Relaxed structures: P6/mmm TaB2(0001) on R-3m Ba3P2O8(0001)

3 cells of TaB2(0001) on 1 of Ba3P2O8(0001), with [01-10] along [1-210]; the film is strained by +4.4% and +4.4% in the plane and −2.4% along its normal. The learned potential PET-MAD placed the film on the substrate, for up to three pairs of terminations. DFT then relaxed up to 6 Å on each side of the interface, with the rest of the substrate held and the rest of the film rigid, and the same atoms of each slab alone.

The strained slab of P6/mmm TaB2(0001) alone (24 B and 12 Ta atoms), relaxed in r2SCAN+rVV10:
36
Lattice="5.575 0 0 -2.7875 4.8281 0 0 0 25.6" pbc="T T F"
B 1.854 0.014 7.227
B 3.711 0.012 7.227
B -0.933 1.623 7.227
B 0.925 1.622 7.227
B -1.863 3.23 7.227
B 1.855 3.233 7.227
Ta -0.004 0.013 8.844
Ta 2.783 1.622 8.844
Ta -0.004 3.232 8.844
B 1.856 0.016 10.404
B 3.711 0.01 10.404
B -0.932 1.626 10.404
B 0.923 1.619 10.404
B -1.865 3.229 10.404
B 1.856 3.235 10.404
Ta -0.004 0.013 12.006
Ta 2.783 1.622 12.006
Ta -0.004 3.232 12.006
B 1.854 0.013 13.621
B 3.712 0.013 13.621
B -0.933 1.622 13.621
B 0.925 1.622 13.621
B -1.863 3.232 13.621
B 1.854 3.232 13.621
Ta -0.005 0.011 15.211
Ta 2.783 1.62 15.211
Ta -0.005 3.229 15.211
B 1.853 0.011 16.874
B 3.709 0.012 16.875
B -0.934 1.62 16.874
B 0.922 1.621 16.875
B 1.853 3.23 16.874
B 3.709 3.23 16.875
Ta -0.007 0.011 18.357
Ta 2.781 1.62 18.357
Ta -0.007 3.229 18.357

The interface (24 B, 9 Ba, 24 O, 6 P and 12 Ta atoms), relaxed in r2SCAN+rVV10:
75
Lattice="5.575 0 0 -2.7875 4.8281 0 0 0 48" pbc="T T F"
Ba -2.787 4.827 6.96
O 2.78 0.162 7.387
O 1.535 2.341 7.394
O 4.044 2.331 7.395
P 2.786 1.609 7.93
Ba 0.001 3.222 9.431
O 2.785 1.602 9.473
O -2.787 4.827 9.485
P 0 0 11.025
O 0 1.455 11.547
O -1.528 4.101 11.547
O 1.528 4.101 11.547
Ba 2.787 1.609 12.087
Ba 0 3.219 13.813
O 1.26 0.727 14.353
O 4.315 0.727 14.353
O 2.788 3.373 14.353
P 0 0 14.883
O 0 0 16.417
Ba 2.787 1.609 16.433
O 0 3.219 16.45
P 0 3.219 17.984
O -1.26 2.491 18.514
O 1.26 2.491 18.514
O 0 4.673 18.514
Ba 0 0 19.054
Ba 2.787 1.609 20.78
O 0 1.759 21.332
O -1.264 3.948 21.332
O 1.263 3.948 21.332
P 0 3.218 21.853
O 0 3.218 23.394
O 2.787 1.608 23.455
Ba -2.788 4.827 23.466
P 2.787 1.608 24.999
O 1.543 0.86 25.536
O 4.057 0.904 25.536
O 2.762 3.059 25.536
Ba -0.001 3.217 25.941
Ta 4.646 1.603 29.635
Ta 1.863 3.209 29.633
Ta -0.937 4.824 29.633
B 0.926 1.606 31.068
B 2.787 1.602 31.065
B 0 3.213 31.065
B 3.719 3.211 31.068
B 0.925 4.817 31.061
B 2.785 4.822 31.066
Ta 4.644 1.601 32.708
Ta 1.86 3.211 32.707
Ta -0.932 4.823 32.707
B 0.928 1.602 34.308
B 2.786 1.602 34.308
B -0.001 3.212 34.308
B 3.715 3.212 34.308
B 0.928 4.821 34.308
B 2.786 4.821 34.308
Ta 4.645 1.602 35.923
Ta 1.857 3.212 35.923
Ta -0.931 4.821 35.923
B 0.928 1.602 37.519
B 2.785 1.602 37.519
B -0.002 3.211 37.519
B 3.715 3.211 37.519
B 0.928 4.821 37.519
B 2.785 4.82 37.519
Ta 4.644 1.598 39.114
Ta 1.856 3.208 39.114
Ta -0.932 4.817 39.114
B 0.927 1.601 40.684
B 2.785 1.599 40.681
B -0.003 3.208 40.681
B 3.715 3.211 40.684
B 0.927 4.82 40.684
B 2.785 4.818 40.681

The strained slab of P6/mmm TaB2(0001) alone (24 B and 12 Ta atoms), relaxed in r2SCAN+rVV10:
36
Lattice="5.575 0 0 -2.7875 4.8281 0 0 0 25.6" pbc="T T F"
Ta 4.646 1.602 7.31
Ta 1.859 3.211 7.31
Ta -0.929 4.82 7.31
B 0.93 1.601 8.738
B 2.788 1.602 8.738
B 0.001 3.211 8.738
B 3.717 3.211 8.738
B 0.93 4.82 8.738
B 2.788 4.821 8.738
Ta 4.647 1.602 10.38
Ta 1.859 3.211 10.38
Ta -0.928 4.821 10.38
B 0.93 1.602 11.98
B 2.788 1.602 11.98
B 0.001 3.211 11.98
B 3.717 3.211 11.98
B 0.93 4.821 11.98
B 2.788 4.821 11.98
Ta 4.647 1.602 13.595
Ta 1.859 3.211 13.595
Ta -0.928 4.821 13.595
B 0.93 1.601 15.191
B 2.787 1.601 15.191
B 0 3.21 15.191
B 3.717 3.211 15.191
B 0.93 4.82 15.191
B 2.787 4.82 15.191
Ta 4.646 1.597 16.786
Ta 1.858 3.207 16.786
Ta -0.929 4.816 16.786
B 0.929 1.601 18.356
B 2.787 1.598 18.353
B 0 3.208 18.353
B 3.717 3.21 18.356
B 0.929 4.819 18.356
B 2.787 4.817 18.353
